Relaxed structures from a DFT study of an adlayer of C6H6 on Ru/Si-terminated CsCl-type RuSi(110)

They can include metastable forms and reference structures, such as a clean host or a free molecule. Learned potentials proposed many of the starting structures, and made any amorphous part.

A slab (C6H6Ru56Si56), relaxed in rev-vdW-DF2 with the first 56 atoms held:
124
Lattice="14.3579 0 0 -4.786 11.8446 0 0 0 25" pbc="T T F"
Si 3.59 0 6
Si 10.768 0 6
Ru 1.196 0.846 6
Ru 8.375 0.846 6
Si 5.982 1.692 6
Si 13.161 1.692 6
Ru 3.59 2.538 6
Ru 10.768 2.538 6
Si 1.196 3.384 6
Si 8.375 3.384 6
Ru -1.196 4.23 6
Ru 5.982 4.23 6
Si 3.59 5.076 6
Si 10.768 5.076 6
Ru 1.196 5.922 6
Ru 8.375 5.922 6
Si -1.196 6.768 6
Si 5.982 6.768 6
Ru 3.59 7.614 6
Ru 10.768 7.614 6
Si 1.197 8.46 6
Si 8.375 8.46 6
Ru -1.196 9.306 6
Ru 5.982 9.306 6
Si -3.59 10.152 6
Si 3.59 10.152 6
Ru 1.197 10.999 6
Ru 8.375 10.999 6
Si 0 0 8.072
Si 7.179 0 8.072
Ru 4.786 0.846 8.072
Ru 11.965 0.846 8.072
Si 2.393 1.692 8.072
Si 9.572 1.692 8.072
Ru 0 2.538 8.072
Ru 7.179 2.538 8.072
Si 4.786 3.384 8.072
Si 11.965 3.384 8.072
Ru 2.393 4.23 8.072
Ru 9.572 4.23 8.072
Si 0 5.076 8.072
Si 7.179 5.076 8.072
Ru -2.393 5.922 8.072
Ru 4.786 5.922 8.072
Si 2.393 6.768 8.072
Si 9.572 6.768 8.072
Ru 0 7.614 8.072
Ru 7.179 7.614 8.072
Si -2.393 8.46 8.072
Si 4.786 8.46 8.072
Ru 2.393 9.306 8.072
Ru 9.572 9.306 8.072
Si 0 10.152 8.072
Si 7.179 10.152 8.072
Ru -2.393 10.999 8.072
Ru 4.786 10.999 8.072
Ru 1.206 0.857 10.085
Ru 8.349 0.884 10.121
Ru 3.619 2.503 10.123
Ru 10.754 2.53 10.088
Ru -1.205 4.216 10.086
Ru 6.01 4.192 10.124
Ru 1.183 5.923 10.077
Ru 8.367 5.921 10.085
Ru 3.589 7.614 10.067
Ru 10.77 7.615 10.08
Ru -1.187 9.312 10.088
Ru 5.996 9.305 10.078
Ru 1.167 11.033 10.122
Ru 8.383 11.009 10.086
Si 13.161 1.692 10.189
Si 1.186 3.385 10.177
Si 8.383 3.388 10.216
Si 3.578 5.09 10.177
Si 10.769 5.078 10.173
Si -1.2 6.768 10.187
Si 5.985 6.781 10.177
Si 1.195 8.448 10.179
Si 8.38 8.461 10.187
Si 3.605 10.133 10.174
Si -3.589 10.151 10.172
Si -1.202 11.839 10.216
Si 5.993 11.843 10.179
Si 5.979 1.697 10.258
Ru 11.963 0.845 12.126
Ru 0.002 2.539 12.128
Ru 2.374 4.236 12.104
Ru 9.597 4.258 12.125
Ru 4.791 5.944 12.102
Ru 11.963 5.917 12.117
Ru -0.001 7.611 12.125
Ru 7.18 7.62 12.126
Ru 2.393 9.281 12.107
Ru 9.578 9.308 12.117
Ru -2.423 10.979 12.124
Ru 4.807 10.989 12.108
Si 2.442 11.771 12.135
Si 2.371 1.686 12.237
Si 4.752 3.436 12.2
Si 7.195 5.103 12.239
Ru 4.804 0.855 12.299
Si 9.603 1.705 12.253
Ru 7.166 2.524 12.299
Si 11.987 3.391 12.303
Si -0.013 5.074 12.302
Si 2.392 6.756 12.299
Si 9.586 6.791 12.309
Si -2.404 8.438 12.308
Si 4.79 8.469 12.311
Si -0.022 10.122 12.256
Si 7.194 10.152 12.3
Si 9.55 11.836 12.302
C 5.74 0.762 14.464
C 6.938 1.595 14.461
H 7.893 1.104 14.657
C 4.48 1.364 14.695
C 6.816 2.986 14.69
H 1.081 11.541 14.664
H 3.624 0.724 14.918
H 7.716 3.564 14.913
C 4.41 2.755 15.036
C 5.539 3.538 15.034
H 3.444 3.185 15.306
H 5.474 4.594 15.302

A slab (C6H6Ru56Si56), relaxed in rev-vdW-DF2 with the first 56 atoms held:
124
Lattice="14.3579 0 0 -4.786 11.8446 0 0 0 25" pbc="T T F"
Si 3.59 0 6
Si 10.768 0 6
Ru 1.196 0.846 6
Ru 8.375 0.846 6
Si 5.982 1.692 6
Si 13.161 1.692 6
Ru 3.59 2.538 6
Ru 10.768 2.538 6
Si 1.196 3.384 6
Si 8.375 3.384 6
Ru -1.196 4.23 6
Ru 5.982 4.23 6
Si 3.59 5.076 6
Si 10.768 5.076 6
Ru 1.196 5.922 6
Ru 8.375 5.922 6
Si -1.196 6.768 6
Si 5.982 6.768 6
Ru 3.59 7.614 6
Ru 10.768 7.614 6
Si 1.197 8.46 6
Si 8.375 8.46 6
Ru -1.196 9.306 6
Ru 5.982 9.306 6
Si -3.59 10.152 6
Si 3.59 10.152 6
Ru 1.197 10.999 6
Ru 8.375 10.999 6
Si 0 0 8.072
Si 7.179 0 8.072
Ru 4.786 0.846 8.072
Ru 11.965 0.846 8.072
Si 2.393 1.692 8.072
Si 9.572 1.692 8.072
Ru 0 2.538 8.072
Ru 7.179 2.538 8.072
Si 4.786 3.384 8.072
Si 11.965 3.384 8.072
Ru 2.393 4.23 8.072
Ru 9.572 4.23 8.072
Si 0 5.076 8.072
Si 7.179 5.076 8.072
Ru -2.393 5.922 8.072
Ru 4.786 5.922 8.072
Si 2.393 6.768 8.072
Si 9.572 6.768 8.072
Ru 0 7.614 8.072
Ru 7.179 7.614 8.072
Si -2.393 8.46 8.072
Si 4.786 8.46 8.072
Ru 2.393 9.306 8.072
Ru 9.572 9.306 8.072
Si 0 10.152 8.072
Si 7.179 10.152 8.072
Ru -2.393 10.999 8.072
Ru 4.786 10.999 8.072
Ru 1.167 0.882 10.124
Ru 8.39 0.854 10.088
Ru 3.58 2.528 10.084
Ru 10.795 2.5 10.121
Ru -1.168 4.196 10.121
Ru 5.975 4.22 10.086
Ru 1.187 5.917 10.088
Ru 8.363 5.923 10.078
Ru 3.588 7.614 10.08
Ru 10.769 7.615 10.067
Ru -1.183 9.305 10.076
Ru 5.991 9.307 10.085
Ru 1.205 11.012 10.086
Ru 8.349 11.036 10.123
Si 3.601 -0.001 10.177
Si 5.984 1.693 10.189
Si 1.202 3.391 10.215
Si 8.366 3.385 10.179
Si 3.59 5.078 10.172
Si 10.753 5.095 10.174
Si -1.195 6.781 10.178
Si 5.978 6.768 10.187
Si 8.373 8.448 10.177
Si 1.2 8.462 10.187
Si -3.577 10.139 10.177
Si 3.59 10.151 10.173
Si 5.976 11.84 10.217
Si 13.165 1.687 10.258
Ru 4.784 0.846 12.127
Ru 7.181 2.539 12.126
Si 11.916 3.457 12.136
Ru 9.552 4.24 12.109
Ru 2.425 4.25 12.124
Ru -2.393 5.948 12.107
Ru 4.781 5.921 12.117
Ru 0.001 7.618 12.125
Ru 7.179 7.61 12.126
Ru 2.396 9.312 12.117
Ru 9.568 9.285 12.102
Ru -2.373 10.993 12.104
Ru 4.761 10.971 12.126
Si 2.415 1.699 12.236
Si 7.164 10.125 12.24
Si -4.75 11.794 12.2
Ru 11.983 0.857 12.298
Si 9.543 1.679 12.254
Ru -0.019 2.533 12.3
Si 4.809 3.393 12.302
Si 0.023 5.109 12.255
Si 7.165 5.077 12.3
Si 2.405 6.791 12.308
Si 9.568 6.76 12.312
Si 4.773 8.438 12.31
Si -2.391 8.473 12.298
Si 0.014 10.156 12.302
Si 2.371 11.838 12.303
C 12.208 1.764 14.465
C -0.972 2.626 14.459
C 12.366 0.377 14.697
C 0.305 2.056 14.686
H 11.242 2.231 14.666
H -1.124 3.688 14.656
H 1.143 2.717 14.909
H 6.696 11.622 14.921
C 0.41 0.667 15.031
C 8.872 11.701 15.035
H 1.387 0.262 15.298
H 8.965 10.648 15.305

A slab (C6H6Ru56Si56), relaxed in rev-vdW-DF2 with the first 56 atoms held:
124
Lattice="14.3579 0 0 -4.786 11.8446 0 0 0 25" pbc="T T F"
Si 3.59 0 6
Si 10.768 0 6
Ru 1.196 0.846 6
Ru 8.375 0.846 6
Si 5.982 1.692 6
Si 13.161 1.692 6
Ru 3.59 2.538 6
Ru 10.768 2.538 6
Si 1.196 3.384 6
Si 8.375 3.384 6
Ru -1.196 4.23 6
Ru 5.982 4.23 6
Si 3.59 5.076 6
Si 10.768 5.076 6
Ru 1.196 5.922 6
Ru 8.375 5.922 6
Si -1.196 6.768 6
Si 5.982 6.768 6
Ru 3.59 7.614 6
Ru 10.768 7.614 6
Si 1.197 8.46 6
Si 8.375 8.46 6
Ru -1.196 9.306 6
Ru 5.982 9.306 6
Si -3.59 10.152 6
Si 3.59 10.152 6
Ru 1.197 10.999 6
Ru 8.375 10.999 6
Si 0 0 8.072
Si 7.179 0 8.072
Ru 4.786 0.846 8.072
Ru 11.965 0.846 8.072
Si 2.393 1.692 8.072
Si 9.572 1.692 8.072
Ru 0 2.538 8.072
Ru 7.179 2.538 8.072
Si 4.786 3.384 8.072
Si 11.965 3.384 8.072
Ru 2.393 4.23 8.072
Ru 9.572 4.23 8.072
Si 0 5.076 8.072
Si 7.179 5.076 8.072
Ru -2.393 5.922 8.072
Ru 4.786 5.922 8.072
Si 2.393 6.768 8.072
Si 9.572 6.768 8.072
Ru 0 7.614 8.072
Ru 7.179 7.614 8.072
Si -2.393 8.46 8.072
Si 4.786 8.46 8.072
Ru 2.393 9.306 8.072
Ru 9.572 9.306 8.072
Si 0 10.152 8.072
Si 7.179 10.152 8.072
Ru -2.393 10.999 8.072
Ru 4.786 10.999 8.072
Ru 1.204 0.85 10.084
Ru 8.357 0.871 10.109
Ru 3.596 2.547 10.087
Ru 10.763 2.533 10.084
Ru -1.202 4.227 10.085
Ru 6.007 4.198 10.119
Ru 1.196 5.919 10.084
Ru 8.366 5.923 10.089
Ru 3.59 7.614 10.085
Ru 10.763 7.615 10.082
Ru -1.191 9.307 10.082
Ru 5.983 9.31 10.086
Ru 1.203 11.001 10.086
Ru 8.377 11.003 10.086
Si 5.981 1.69 10.209
Si 13.163 1.693 10.182
Si 1.195 3.384 10.185
Si 8.378 3.386 10.209
Si 3.583 5.079 10.184
Si 10.774 5.082 10.175
Si -1.196 6.769 10.185
Si 5.98 6.776 10.184
Si 1.195 8.456 10.184
Si 8.376 8.464 10.187
Si 3.592 10.145 10.183
Si -3.59 10.151 10.185
Si -1.202 11.839 10.176
Si 5.989 11.842 10.184
Ru 4.753 0.827 12.118
Ru 11.976 0.851 12.125
Ru -0.001 2.536 12.122
Ru 2.379 4.233 12.126
Ru 9.6 4.255 12.117
Ru -2.391 5.932 12.122
Ru 4.787 5.919 12.116
Ru 0.002 7.61 12.123
Ru 7.175 7.63 12.125
Ru 2.388 9.296 12.122
Ru 9.573 9.309 12.124
Ru -2.397 10.989 12.122
Ru 4.783 11 12.121
Si 9.606 1.69 12.223
Ru 7.19 2.521 12.223
Si 4.746 3.383 12.228
Si 7.194 5.113 12.232
Si 2.383 11.811 12.223
Si 0.009 0 12.297
Si 2.371 1.678 12.299
Si 11.986 3.4 12.304
Si -0.014 5.075 12.293
Si 2.393 6.761 12.292
Si 9.583 6.786 12.3
Si -2.391 8.46 12.298
Si 4.78 8.458 12.293
Si -0.016 10.134 12.303
Si 7.184 10.167 12.289
H 6.459 3.503 14.721
C 7.086 2.624 14.887
H 5.407 1.254 14.983
H 8.927 3.765 14.986
C 6.487 1.369 15.118
C 8.467 2.782 15.119
C 7.262 0.289 15.538
C 9.236 1.698 15.541
C 8.635 0.453 15.744
H 10.309 1.82 15.703
H 2.011 11.158 15.697
H 4.456 11.451 16.069

A slab (C6H6Ru56Si56), relaxed in rev-vdW-DF2 with the first 56 atoms held:
124
Lattice="14.3579 0 0 -4.786 11.8446 0 0 0 25" pbc="T T F"
Si 3.59 0 6
Si 10.768 0 6
Ru 1.196 0.846 6
Ru 8.375 0.846 6
Si 5.982 1.692 6
Si 13.161 1.692 6
Ru 3.59 2.538 6
Ru 10.768 2.538 6
Si 1.196 3.384 6
Si 8.375 3.384 6
Ru -1.196 4.23 6
Ru 5.982 4.23 6
Si 3.59 5.076 6
Si 10.768 5.076 6
Ru 1.196 5.922 6
Ru 8.375 5.922 6
Si -1.196 6.768 6
Si 5.982 6.768 6
Ru 3.59 7.614 6
Ru 10.768 7.614 6
Si 1.197 8.46 6
Si 8.375 8.46 6
Ru -1.196 9.306 6
Ru 5.982 9.306 6
Si -3.59 10.152 6
Si 3.59 10.152 6
Ru 1.197 10.999 6
Ru 8.375 10.999 6
Si 0 0 8.072
Si 7.179 0 8.072
Ru 4.786 0.846 8.072
Ru 11.965 0.846 8.072
Si 2.393 1.692 8.072
Si 9.572 1.692 8.072
Ru 0 2.538 8.072
Ru 7.179 2.538 8.072
Si 4.786 3.384 8.072
Si 11.965 3.384 8.072
Ru 2.393 4.23 8.072
Ru 9.572 4.23 8.072
Si 0 5.076 8.072
Si 7.179 5.076 8.072
Ru -2.393 5.922 8.072
Ru 4.786 5.922 8.072
Si 2.393 6.768 8.072
Si 9.572 6.768 8.072
Ru 0 7.614 8.072
Ru 7.179 7.614 8.072
Si -2.393 8.46 8.072
Si 4.786 8.46 8.072
Ru 2.393 9.306 8.072
Ru 9.572 9.306 8.072
Si 0 10.152 8.072
Si 7.179 10.152 8.072
Ru -2.393 10.999 8.072
Ru 4.786 10.999 8.072
Ru 1.187 0.835 10.085
Ru 8.401 0.809 10.121
Ru 3.582 2.527 10.086
Ru 10.798 2.503 10.122
Ru -1.206 4.224 10.088
Ru 5.969 4.232 10.077
Ru 1.195 5.922 10.08
Ru 8.376 5.923 10.068
Ru 3.598 7.615 10.085
Ru 10.782 7.613 10.076
Ru -1.188 9.32 10.086
Ru 5.955 9.345 10.124
Ru 1.211 11.007 10.088
Ru 8.347 11.033 10.123
Si 3.59 0 10.189
Si 5.972 1.693 10.179
Si 13.167 1.698 10.216
Si 1.197 3.386 10.172
Si 8.36 3.403 10.174
Si 3.585 5.076 10.187
Si 10.77 5.089 10.179
Si -1.193 6.769 10.187
Si 5.98 6.756 10.177
Si 8.387 8.447 10.177
Si 1.196 8.458 10.173
Si 3.582 10.148 10.216
Si -3.578 10.152 10.177
Si 5.986 11.84 10.258
Ru 4.788 0.846 12.126
Si 9.522 1.765 12.136
Ru 7.158 2.549 12.108
Ru 0.03 2.558 12.124
Ru 2.387 4.228 12.117
Ru 9.572 4.255 12.108
Ru -2.392 5.926 12.125
Ru 4.786 5.917 12.126
Ru 0.002 7.62 12.117
Ru 7.174 7.593 12.102
Ru 2.368 9.278 12.125
Ru 9.592 9.3 12.104
Ru -2.395 10.999 12.128
Si 0.022 0.006 12.237
Si 4.77 8.433 12.239
Si 7.213 10.101 12.2
Ru 11.948 0.835 12.299
Si 2.415 1.701 12.302
Si 4.771 3.385 12.3
Si 11.987 3.415 12.256
Si 0.011 5.099 12.308
Si 7.175 5.068 12.312
Si 2.379 6.745 12.309
Si 9.573 6.779 12.299
Si -2.38 8.463 12.301
Si -0.022 10.146 12.303
Ru 4.799 11.014 12.299
Si 2.362 11.832 12.253
C 9.814 0.095 14.461
C 11.014 0.926 14.464
C 12.273 0.323 14.695
H 8.86 0.586 14.659
H 10.888 1.992 14.665
C 5.149 10.548 14.689
H 13.13 0.962 14.919
H 4.249 9.971 14.912
C 6.426 9.994 15.033
C 7.556 10.776 15.035
H 6.49 8.938 15.3
H 8.522 10.345 15.304

A slab (C6H6Ru56Si56), relaxed in rev-vdW-DF2 with the first 56 atoms held:
124
Lattice="14.3579 0 0 -4.786 11.8446 0 0 0 25" pbc="T T F"
Si 3.59 0 6
Si 10.768 0 6
Ru 1.196 0.846 6
Ru 8.375 0.846 6
Si 5.982 1.692 6
Si 13.161 1.692 6
Ru 3.59 2.538 6
Ru 10.768 2.538 6
Si 1.196 3.384 6
Si 8.375 3.384 6
Ru -1.196 4.23 6
Ru 5.982 4.23 6
Si 3.59 5.076 6
Si 10.768 5.076 6
Ru 1.196 5.922 6
Ru 8.375 5.922 6
Si -1.196 6.768 6
Si 5.982 6.768 6
Ru 3.59 7.614 6
Ru 10.768 7.614 6
Si 1.197 8.46 6
Si 8.375 8.46 6
Ru -1.196 9.306 6
Ru 5.982 9.306 6
Si -3.59 10.152 6
Si 3.59 10.152 6
Ru 1.197 10.999 6
Ru 8.375 10.999 6
Si 0 0 8.072
Si 7.179 0 8.072
Ru 4.786 0.846 8.072
Ru 11.965 0.846 8.072
Si 2.393 1.692 8.072
Si 9.572 1.692 8.072
Ru 0 2.538 8.072
Ru 7.179 2.538 8.072
Si 4.786 3.384 8.072
Si 11.965 3.384 8.072
Ru 2.393 4.23 8.072
Ru 9.572 4.23 8.072
Si 0 5.076 8.072
Si 7.179 5.076 8.072
Ru -2.393 5.922 8.072
Ru 4.786 5.922 8.072
Si 2.393 6.768 8.072
Si 9.572 6.768 8.072
Ru 0 7.614 8.072
Ru 7.179 7.614 8.072
Si -2.393 8.46 8.072
Si 4.786 8.46 8.072
Ru 2.393 9.306 8.072
Ru 9.572 9.306 8.072
Si 0 10.152 8.072
Si 7.179 10.152 8.072
Ru -2.393 10.999 8.072
Ru 4.786 10.999 8.072
Ru 1.204 0.85 10.084
Ru 8.357 0.871 10.109
Ru 3.596 2.547 10.087
Ru 10.763 2.532 10.084
Ru -1.202 4.227 10.085
Ru 6.007 4.198 10.119
Ru 1.196 5.918 10.084
Ru 8.366 5.922 10.089
Ru 3.59 7.614 10.084
Ru 10.763 7.615 10.082
Ru -1.191 9.306 10.083
Ru 5.983 9.31 10.085
Ru 1.203 11.001 10.087
Ru 8.377 11.003 10.086
Si 5.981 1.689 10.208
Si 13.163 1.693 10.182
Si 1.194 3.383 10.185
Si 8.378 3.386 10.21
Si 3.583 5.079 10.184
Si 10.773 5.082 10.175
Si -1.197 6.769 10.185
Si 5.981 6.776 10.184
Si 1.195 8.455 10.184
Si 8.376 8.464 10.187
Si 3.591 10.145 10.183
Si -3.59 10.151 10.184
Si -1.202 11.839 10.177
Si 5.989 11.842 10.184
Ru 4.753 0.828 12.119
Ru 11.975 0.85 12.125
Ru -0.002 2.535 12.121
Ru 2.379 4.233 12.126
Ru 9.6 4.254 12.117
Ru -2.392 5.931 12.121
Ru 4.787 5.92 12.116
Ru 0.001 7.609 12.123
Ru 7.175 7.629 12.125
Ru 2.388 9.296 12.122
Ru 9.573 9.309 12.124
Ru -2.398 10.987 12.123
Ru 4.782 10.999 12.121
Si 9.605 1.69 12.223
Ru 7.187 2.52 12.223
Si 4.747 3.386 12.225
Si 7.196 5.112 12.234
Si 2.383 11.811 12.225
Si 0.008 -0.001 12.298
Si 2.369 1.677 12.297
Si 11.985 3.4 12.306
Si -0.015 5.074 12.293
Si 2.393 6.76 12.292
Si 9.582 6.785 12.301
Si -2.392 8.459 12.298
Si 4.78 8.457 12.293
Si -0.017 10.133 12.299
Si 7.184 10.166 12.289
H 6.499 3.537 14.721
C 7.048 2.608 14.89
H 5.259 1.384 14.975
H 8.977 3.59 15.004
C 6.343 1.407 15.114
C 8.436 2.648 15.13
C 7.022 0.265 15.538
C 9.108 1.502 15.554
H 10.186 1.533 15.723
H 1.688 11.178 15.694
C 8.402 0.312 15.752
H 4.145 11.26 16.079

A slab (C12H12Ru56Si56), relaxed in rev-vdW-DF2 with the first 56 atoms held:
136
Lattice="14.3579 0 0 -4.786 11.8446 0 0 0 25" pbc="T T F"
Si 3.59 0 6
Si 10.768 0 6
Ru 1.196 0.846 6
Ru 8.375 0.846 6
Si 5.982 1.692 6
Si 13.161 1.692 6
Ru 3.59 2.538 6
Ru 10.768 2.538 6
Si 1.196 3.384 6
Si 8.375 3.384 6
Ru -1.196 4.23 6
Ru 5.982 4.23 6
Si 3.59 5.076 6
Si 10.768 5.076 6
Ru 1.196 5.922 6
Ru 8.375 5.922 6
Si -1.196 6.768 6
Si 5.982 6.768 6
Ru 3.59 7.614 6
Ru 10.768 7.614 6
Si 1.197 8.46 6
Si 8.375 8.46 6
Ru -1.196 9.306 6
Ru 5.982 9.306 6
Si -3.59 10.152 6
Si 3.59 10.152 6
Ru 1.197 10.999 6
Ru 8.375 10.999 6
Si 0 0 8.072
Si 7.179 0 8.072
Ru 4.786 0.846 8.072
Ru 11.965 0.846 8.072
Si 2.393 1.692 8.072
Si 9.572 1.692 8.072
Ru 0 2.538 8.072
Ru 7.179 2.538 8.072
Si 4.786 3.384 8.072
Si 11.965 3.384 8.072
Ru 2.393 4.23 8.072
Ru 9.572 4.23 8.072
Si 0 5.076 8.072
Si 7.179 5.076 8.072
Ru -2.393 5.922 8.072
Ru 4.786 5.922 8.072
Si 2.393 6.768 8.072
Si 9.572 6.768 8.072
Ru 0 7.614 8.072
Ru 7.179 7.614 8.072
Si -2.393 8.46 8.072
Si 4.786 8.46 8.072
Ru 2.393 9.306 8.072
Ru 9.572 9.306 8.072
Si 0 10.152 8.072
Si 7.179 10.152 8.072
Ru -2.393 10.999 8.072
Ru 4.786 10.999 8.072
Ru 1.189 0.846 10.097
Ru 8.419 0.808 10.12
Ru 10.806 2.509 10.127
Ru 3.549 2.56 10.123
Ru -1.194 4.238 10.09
Ru 5.94 4.269 10.116
Ru 1.228 5.883 10.123
Ru 8.358 5.909 10.07
Ru 3.621 7.584 10.126
Ru 10.772 7.6 10.079
Ru -1.202 9.319 10.079
Ru 5.948 9.341 10.124
Ru 1.207 11.012 10.067
Ru 8.351 11.038 10.12
Si 5.985 1.677 10.163
Si 13.171 1.696 10.198
Si 1.189 3.378 10.198
Si 8.377 3.395 10.168
Si 10.767 5.089 10.18
Si -1.205 6.772 10.176
Si 5.988 6.762 10.21
Si 8.391 8.441 10.158
Si 1.185 8.475 10.161
Si -3.582 10.148 10.179
Si 3.584 10.156 10.205
Si -1.195 11.832 10.181
Si 10.77 0.005 10.257
Si 3.583 5.081 10.255
Ru 4.785 0.822 12.112
Ru -0.007 2.549 12.137
Ru 7.18 2.535 12.084
Si 4.827 3.31 12.137
Ru 9.579 4.25 12.106
Ru -2.393 5.931 12.129
Ru -0.01 7.622 12.097
Ru 7.217 7.614 12.11
Ru 2.357 9.312 12.105
Ru 9.588 9.289 12.103
Si 7.239 10.091 12.149
Ru -2.395 10.994 12.127
Si 7.16 0.003 12.242
Si 9.546 1.741 12.203
Si 11.963 3.409 12.238
Si -0.013 5.095 12.241
Si 2.349 6.807 12.214
Si 4.781 8.458 12.213
Ru 11.956 0.829 12.3
Si 2.389 1.663 12.255
Ru 2.416 4.231 12.299
Si 7.209 5.077 12.251
Ru 4.761 5.915 12.302
Si 9.601 6.786 12.348
Si -2.389 8.457 12.312
Si -0.028 10.128 12.332
Ru 4.814 11.008 12.308
Si -4.765 11.831 12.257
C 3.367 4.128 14.448
C 4.553 4.983 14.454
C 5.755 10.923 14.462
C 6.949 11.765 14.455
H 3.514 3.065 14.646
H 5.516 4.506 14.647
C 11.6 1.312 14.685
C 2.096 4.707 14.688
C 4.406 6.369 14.703
H 5.894 9.86 14.665
H 7.906 11.28 14.66
C 4.49 11.515 14.697
H 12.495 1.896 14.908
H 1.253 4.051 14.91
H 5.298 6.957 14.926
H 3.637 10.871 14.919
C 9.198 1.06 15.043
C 10.32 1.852 15.038
C 2.004 6.091 15.051
C 3.12 6.893 15.059
H 8.228 1.484 15.308
H 10.246 2.909 15.302
H 1.031 6.504 15.322
H 3.033 7.945 15.339

A slab (C12H12Ru56Si56), relaxed in rev-vdW-DF2 with the first 56 atoms held:
136
Lattice="14.3579 0 0 -4.786 11.8446 0 0 0 25" pbc="T T F"
Si 3.59 0 6
Si 10.768 0 6
Ru 1.196 0.846 6
Ru 8.375 0.846 6
Si 5.982 1.692 6
Si 13.161 1.692 6
Ru 3.59 2.538 6
Ru 10.768 2.538 6
Si 1.196 3.384 6
Si 8.375 3.384 6
Ru -1.196 4.23 6
Ru 5.982 4.23 6
Si 3.59 5.076 6
Si 10.768 5.076 6
Ru 1.196 5.922 6
Ru 8.375 5.922 6
Si -1.196 6.768 6
Si 5.982 6.768 6
Ru 3.59 7.614 6
Ru 10.768 7.614 6
Si 1.197 8.46 6
Si 8.375 8.46 6
Ru -1.196 9.306 6
Ru 5.982 9.306 6
Si -3.59 10.152 6
Si 3.59 10.152 6
Ru 1.197 10.999 6
Ru 8.375 10.999 6
Si 0 0 8.072
Si 7.179 0 8.072
Ru 4.786 0.846 8.072
Ru 11.965 0.846 8.072
Si 2.393 1.692 8.072
Si 9.572 1.692 8.072
Ru 0 2.538 8.072
Ru 7.179 2.538 8.072
Si 4.786 3.384 8.072
Si 11.965 3.384 8.072
Ru 2.393 4.23 8.072
Ru 9.572 4.23 8.072
Si 0 5.076 8.072
Si 7.179 5.076 8.072
Ru -2.393 5.922 8.072
Ru 4.786 5.922 8.072
Si 2.393 6.768 8.072
Si 9.572 6.768 8.072
Ru 0 7.614 8.072
Ru 7.179 7.614 8.072
Si -2.393 8.46 8.072
Si 4.786 8.46 8.072
Ru 2.393 9.306 8.072
Ru 9.572 9.306 8.072
Si 0 10.152 8.072
Si 7.179 10.152 8.072
Ru -2.393 10.999 8.072
Ru 4.786 10.999 8.072
Ru 1.188 0.841 10.094
Ru 8.422 0.807 10.119
Ru 10.805 2.513 10.125
Ru 3.553 2.563 10.125
Ru -1.188 4.235 10.094
Ru 5.936 4.269 10.119
Ru 1.224 5.882 10.121
Ru 8.364 5.908 10.066
Ru 3.623 7.586 10.126
Ru 10.774 7.602 10.08
Ru -1.202 9.319 10.08
Ru 5.949 9.335 10.126
Ru 1.208 11.013 10.066
Ru 8.347 11.039 10.121
Si 5.981 1.681 10.165
Si 13.17 1.696 10.199
Si 1.188 3.38 10.199
Si 8.377 3.395 10.165
Si 10.768 5.09 10.181
Si -1.204 6.773 10.18
Si 5.988 6.765 10.209
Si 8.391 8.441 10.158
Si 1.181 8.48 10.158
Si -3.582 10.148 10.18
Si 3.584 10.156 10.209
Si -1.196 11.831 10.181
Si 10.769 0.006 10.256
Si 3.589 5.07 10.256
Ru 4.781 0.826 12.107
Ru 0 2.538 12.138
Ru 7.179 2.538 12.077
Ru 9.577 4.25 12.107
Ru -2.392 5.929 12.129
Si 2.337 6.831 12.148
Ru -0.01 7.627 12.103
Ru 7.223 7.604 12.109
Ru 2.349 9.317 12.109
Ru 9.582 9.293 12.103
Si 7.235 10.09 12.148
Ru -2.394 10.992 12.129
Si 7.159 0.008 12.235
Si 2.398 1.667 12.239
Si 9.542 1.743 12.205
Si 4.816 3.333 12.205
Si 11.96 3.409 12.239
Si 7.199 5.068 12.236
Si 4.786 8.461 12.224
Ru 11.947 0.841 12.298
Ru 2.411 4.234 12.298
Si -0.018 5.088 12.256
Ru 4.753 5.92 12.306
Si 9.603 6.789 12.347
Si -2.393 8.46 12.309
Si -0.031 10.132 12.347
Ru 4.819 11.001 12.306
Si -4.768 11.833 12.256
C 2.621 5.139 14.458
C 3.798 6.005 14.46
C 5.774 10.917 14.46
C 6.951 11.781 14.458
C 11.573 1.324 14.692
C 2.786 3.752 14.692
C 5.075 5.441 14.695
H 1.655 5.605 14.662
H 3.638 7.066 14.658
H 5.933 9.855 14.658
H 7.917 11.315 14.661
C 4.496 11.481 14.695
H 12.455 1.928 14.913
H 1.905 3.147 14.913
H 5.913 6.105 14.914
H 3.658 10.817 14.914
C 9.176 1.022 15.047
C 10.282 1.838 15.045
C 4.077 3.239 15.045
C 5.183 4.056 15.047
H 8.197 1.423 15.315
H 4.173 2.185 15.313
H 10.187 2.892 15.313
H 6.162 3.655 15.315
